Relaxed structures: Fdd2 Ba3P4(110) on P63mc ZnS(10-10) [4H polytype]

2 cells of Ba3P4(110) on 3 of ZnS(10-10), with [1-10] along [1-210]; the film is strained by +0.5% and −3.0% in the plane and +0.7% along its normal. The learned potential PET-MAD placed the film on the substrate, for up to three pairs of terminations. DFT then relaxed up to 6 Å on each side of the interface, with the rest of the substrate held and the rest of the film rigid, and the same atoms of each slab alone.

The interface (48 Ba, 64 P, 72 S and 72 Zn atoms), relaxed in r2SCAN+rVV10:
256
Lattice="11.3877 0 0 0 12.425 0 0 0 56" pbc="T T F"
S 3.791 0.62 6.698
S 7.587 0.62 6.698
S 11.383 0.62 6.698
Zn -0.001 2.664 7.378
Zn 3.795 2.664 7.378
Zn 7.591 2.664 7.378
S 1.896 9.954 7.83
S 5.692 9.954 7.83
S 9.488 9.954 7.83
Zn 1.893 12.233 7.759
Zn 5.689 12.233 7.759
Zn 9.485 12.233 7.759
S 1.896 3.836 7.924
S 5.692 3.836 7.924
S 9.488 3.836 7.924
Zn 1.893 6.008 8.503
Zn 5.689 6.008 8.503
Zn 9.485 6.008 8.503
Zn 3.795 9.543 8.973
Zn 7.59 9.543 8.973
Zn 11.386 9.543 8.973
S 3.792 7.029 9.081
S 7.588 7.029 9.081
S 11.384 7.029 9.081
S 1.897 0.694 10.076
S 5.692 0.694 10.076
S 9.488 0.694 10.076
Zn 1.897 2.979 10.209
Zn 5.693 2.979 10.209
Zn 9.489 2.979 10.209
S -0.001 3.869 11.219
S 3.795 3.869 11.219
S 7.591 3.869 11.219
Zn -0.001 12.41 11.228
Zn 3.795 12.41 11.228
Zn 7.591 12.41 11.228
Zn 0 6.196 11.291
Zn 3.796 6.196 11.291
Zn 7.592 6.196 11.291
S 0 10.081 11.252
S 3.795 10.081 11.252
S 7.591 10.081 11.252
S 1.898 6.989 12.332
S 5.694 6.989 12.332
S 9.49 6.989 12.332
Zn 1.898 9.319 12.332
Zn 5.694 9.319 12.332
Zn 9.49 9.319 12.332
S 0 0.776 13.428
S 3.796 0.776 13.428
S 7.592 0.776 13.428
Zn 0 3.107 13.428
Zn 3.796 3.107 13.428
Zn 7.592 3.107 13.428
S 1.898 3.886 14.524
S 5.694 3.886 14.524
S 9.49 3.886 14.524
Zn 1.898 6.209 14.524
Zn 5.694 6.209 14.524
Zn 9.49 6.209 14.524
S 1.898 10.098 14.524
S 5.694 10.098 14.524
S 9.49 10.098 14.524
Zn 1.898 12.422 14.524
Zn 5.694 12.422 14.524
Zn 9.49 12.422 14.524
S 0 6.989 15.62
S 3.796 6.989 15.62
S 7.592 6.989 15.62
Zn 0 9.319 15.62
Zn 3.796 9.319 15.62
Zn 7.592 9.319 15.62
S 1.898 0.776 16.715
S 5.694 0.776 16.715
S 9.49 0.776 16.715
Zn 1.898 3.107 16.715
Zn 5.694 3.107 16.715
Zn 9.49 3.107 16.715
S 0 3.886 17.811
S 3.796 3.886 17.811
S 7.592 3.886 17.811
Zn 0 6.209 17.811
Zn 3.796 6.209 17.811
Zn 7.592 6.209 17.811
S 0 10.098 17.811
S 3.796 10.098 17.811
S 7.592 10.098 17.811
Zn 0 12.422 17.811
Zn 3.796 12.422 17.811
Zn 7.592 12.422 17.811
S 1.898 6.989 18.907
S 5.694 6.989 18.907
S 9.49 6.989 18.907
Zn 1.898 9.319 18.907
Zn 5.694 9.319 18.907
Zn 9.49 9.319 18.907
S 0 0.776 20.003
S 3.796 0.776 20.003
S 7.592 0.776 20.003
Zn 0 3.107 20.003
Zn 3.796 3.107 20.003
Zn 7.592 3.107 20.003
Zn 9.487 12.415 21.044
Zn 1.923 0.013 21.123
Zn 5.671 -0.001 21.127
S 1.897 3.88 21.07
S 5.691 3.868 21.105
S 9.491 3.878 21.078
Zn 1.891 6.197 21.085
Zn 5.685 6.198 21.109
Zn 9.505 6.2 21.087
S 1.859 10.115 21.057
S 5.754 10.092 21.1
S 9.501 10.094 21.119
Zn 3.783 9.298 22.045
S 7.614 6.935 22.186
S 0.006 6.973 22.2
S 3.767 6.97 22.185
Zn 7.636 9.229 22.215
Zn 0.014 9.275 22.208
S 1.973 0.804 23.334
S 9.469 0.809 23.293
Zn 1.873 3.169 23.278
Zn 5.702 3.182 23.336
Zn 9.477 3.218 23.303
S 5.659 0.78 23.392
Zn 0.029 12.226 23.803
Zn 7.572 12.156 23.9
S 3.742 10.224 24.132
Zn 3.763 5.979 24.332
S 11.369 3.855 24.404
Zn 7.659 6.135 24.407
Zn 11.354 6.183 24.39
S 0.122 10.078 24.409
S 3.77 3.728 24.48
S 7.607 3.83 24.452
S 7.698 10.004 24.481
Zn 3.848 0.204 24.858
Zn 5.615 9.247 25.117
S 5.67 6.891 25.292
S 9.516 7.025 25.562
Zn 3.096 8.495 25.575
S 1.857 6.673 25.7
Zn 9.732 9.349 25.651
P 3.258 0.821 27.087
Ba 7.25 2.23 27.125
Ba 1.605 3.629 27.071
P 4.366 9.593 27.152
Ba 1.48 10.775 27.178
Ba 7.203 8.056 27.677
P 9.712 10.016 28.093
P 4.312 2.365 28.215
P 7.951 11.298 28.299
P 9.859 3.69 28.354
P 8.066 5.003 28.571
Ba 10.746 6.723 28.588
P 4.144 8.124 28.726
Ba 4.88 5.141 29.247
Ba 4.874 11.428 29.428
Ba 10.234 0.56 29.609
P 11.265 9.851 29.833
P 11.339 3.607 30.05
P 1.596 5.098 30.079
P 5.601 1.989 30.226
P 1.478 11.346 30.223
P 5.519 8.296 30.456
Ba 2.435 2 31.134
Ba 8.342 3.634 31.338
Ba 2.35 8.226 31.267
Ba 8.327 9.695 31.31
P 5.171 3.405 31.87
P 5.165 9.716 32.135
P 9.071 0.372 32.488
P 9.071 6.584 32.488
Ba 5.928 0.418 33.1
Ba 5.928 6.631 33.1
Ba 0.391 5.075 33.232
Ba 0.391 11.288 33.232
P 8.7 5.186 34.193
P 8.7 11.399 34.193
P 2.932 0.537 34.284
P 1.206 1.906 34.263
P 2.932 6.749 34.284
P 1.206 8.119 34.263
Ba 9.405 2.052 35.137
Ba 3.706 3.596 35.13
Ba 9.405 8.265 35.137
Ba 3.706 9.808 35.13
P 4.433 0.523 35.993
P 6.169 1.898 36.015
P 4.433 6.735 35.993
P 6.169 8.11 36.015
P 10.033 5.181 36.077
P 10.033 11.394 36.077
Ba 6.966 5.059 37.044
Ba 6.966 11.271 37.044
Ba 1.427 0.432 37.17
Ba 1.427 6.645 37.17
P 9.682 0.342 37.792
P 9.682 6.554 37.792
P 2.219 3.478 38.279
P 2.219 9.691 38.279
Ba 10.465 3.525 38.891
Ba 10.465 9.737 38.891
Ba 4.928 1.969 39.023
Ba 4.928 8.182 39.023
P 1.849 2.08 39.984
P 1.849 8.292 39.984
P 7.468 3.643 40.075
P 5.742 5.013 40.053
P 7.468 9.856 40.075
P 5.742 11.225 40.053
Ba 8.242 0.49 40.921
Ba 2.554 5.158 40.928
Ba 8.242 6.702 40.921
Ba 2.554 11.371 40.928
P 8.97 3.629 41.784
P 10.705 5.004 41.806
P 8.97 9.841 41.784
P 10.705 11.217 41.806
P 3.181 2.075 41.868
P 3.181 8.287 41.868
Ba 0.114 1.953 42.835
Ba 0.114 8.165 42.835
Ba 5.963 3.539 42.961
Ba 5.963 9.751 42.961
P 2.831 3.448 43.583
P 2.831 9.66 43.583
P 6.756 0.372 44.069
P 6.756 6.584 44.069
Ba 3.638 0.444 44.696
Ba 3.638 6.656 44.696
Ba 9.437 5.071 44.806
Ba 9.437 11.283 44.806
P 6.396 5.173 45.771
P 6.396 11.385 45.771
P 0.605 0.526 45.908
P 0.605 6.739 45.908
P 10.3 1.976 45.951
P 10.3 8.188 45.951
Ba 1.547 3.593 46.442
Ba 1.547 9.806 46.442
Ba 7.011 2.016 46.796
Ba 7.011 8.228 46.796
P 3.818 1.869 47.637
P 7.763 5.065 47.649
P 3.818 8.081 47.637
P 7.763 11.278 47.649
P 2.042 0.562 47.692
P 2.042 6.775 47.692
Ba 4.727 5.123 48.623
Ba 4.727 11.336 48.623
Ba 10.351 0.424 48.651
Ba 10.351 6.637 48.651
P 7.387 0.19 49.338
P 7.387 6.403 49.338

The strained slab of Fdd2 Ba3P4(110) alone (48 Ba and 64 P atoms), relaxed in r2SCAN+rVV10:
112
Lattice="11.3877 0 0 0 12.425 0 0 0 35.84" pbc="T T F"
P 4.581 9.465 6.564
Ba 1.542 3.748 7.274
Ba 7.265 8.348 7.347
Ba 1.736 10.293 7.328
Ba 7.345 1.888 7.445
P 2.498 0.973 7.867
P 4.3 2.174 8.133
P 8.074 4.933 8.219
P 9.903 3.652 8.262
P 4.197 8.151 8.268
P 9.986 9.916 8.272
P 8.234 11.312 8.295
Ba 4.864 11.336 9.112
Ba 4.965 5.151 9.209
Ba 10.676 0.489 9.454
Ba 10.341 6.721 9.494
P 1.607 5.086 10.04
P 5.483 2.054 10.144
P 11.267 3.692 10.08
P 11.306 9.747 10.136
P 5.548 8.285 10.169
P 1.672 11.063 10.326
Ba 2.459 1.949 11.062
Ba 2.512 8.126 11.136
Ba 8.281 3.514 11.247
Ba 8.287 9.817 11.213
P 5.165 3.455 11.87
P 5.208 9.682 11.907
P 9.061 0.353 12.385
P 9.061 6.565 12.385
Ba 5.919 0.399 12.997
Ba 5.919 6.612 12.997
Ba 0.382 5.056 13.13
Ba 0.382 11.269 13.13
P 8.691 5.167 14.091
P 8.691 11.38 14.091
P 2.923 0.518 14.182
P 1.196 1.887 14.16
P 2.923 6.73 14.182
P 1.196 8.1 14.16
Ba 9.396 2.033 15.034
Ba 3.696 3.577 15.027
Ba 9.396 8.246 15.034
Ba 3.696 9.789 15.027
P 4.424 0.504 15.891
P 6.159 1.879 15.913
P 4.424 6.716 15.891
P 6.159 8.091 15.913
P 10.023 5.162 15.975
P 10.023 11.375 15.975
Ba 6.956 5.04 16.941
Ba 6.956 11.252 16.941
Ba 1.418 0.413 17.067
Ba 1.418 6.626 17.067
P 9.673 0.323 17.689
P 9.673 6.535 17.689
P 2.21 3.459 18.176
P 2.21 9.672 18.176
Ba 10.455 3.506 18.788
Ba 10.455 9.718 18.788
Ba 4.918 1.95 18.921
Ba 4.918 8.163 18.921
P 1.84 2.061 19.882
P 1.84 8.273 19.882
P 7.459 3.624 19.973
P 5.733 4.993 19.951
P 7.459 9.836 19.973
P 5.733 11.206 19.951
Ba 8.233 0.471 20.818
Ba 2.545 5.139 20.826
Ba 8.233 6.683 20.818
Ba 2.545 11.352 20.826
P 8.96 3.61 21.682
P 10.696 4.985 21.704
P 8.96 9.822 21.682
P 10.696 11.197 21.704
P 3.172 2.056 21.766
P 3.172 8.268 21.766
Ba 0.105 1.933 22.732
Ba 0.105 8.146 22.732
Ba 5.954 3.519 22.858
Ba 5.954 9.732 22.858
P 2.821 3.429 23.48
P 2.821 9.641 23.48
P 6.747 0.353 23.967
P 6.747 6.565 23.967
Ba 3.628 0.425 24.594
Ba 3.628 6.637 24.594
Ba 9.428 5.052 24.704
Ba 9.428 11.264 24.704
P 6.386 5.153 25.668
P 6.386 11.366 25.668
P 0.595 0.507 25.806
P 10.291 1.957 25.848
P 0.595 6.72 25.806
P 10.291 8.169 25.848
Ba 1.538 3.574 26.34
Ba 1.538 9.787 26.34
Ba 7.001 1.996 26.694
Ba 7.001 8.209 26.694
P 3.809 1.85 27.534
P 7.754 5.046 27.547
P 3.809 8.062 27.534
P 7.754 11.259 27.547
P 2.033 0.543 27.589
P 2.033 6.756 27.589
Ba 10.342 0.405 28.548
Ba 4.717 5.104 28.521
Ba 10.342 6.618 28.548
Ba 4.717 11.317 28.521
P 7.377 0.171 29.236
P 7.377 6.384 29.236
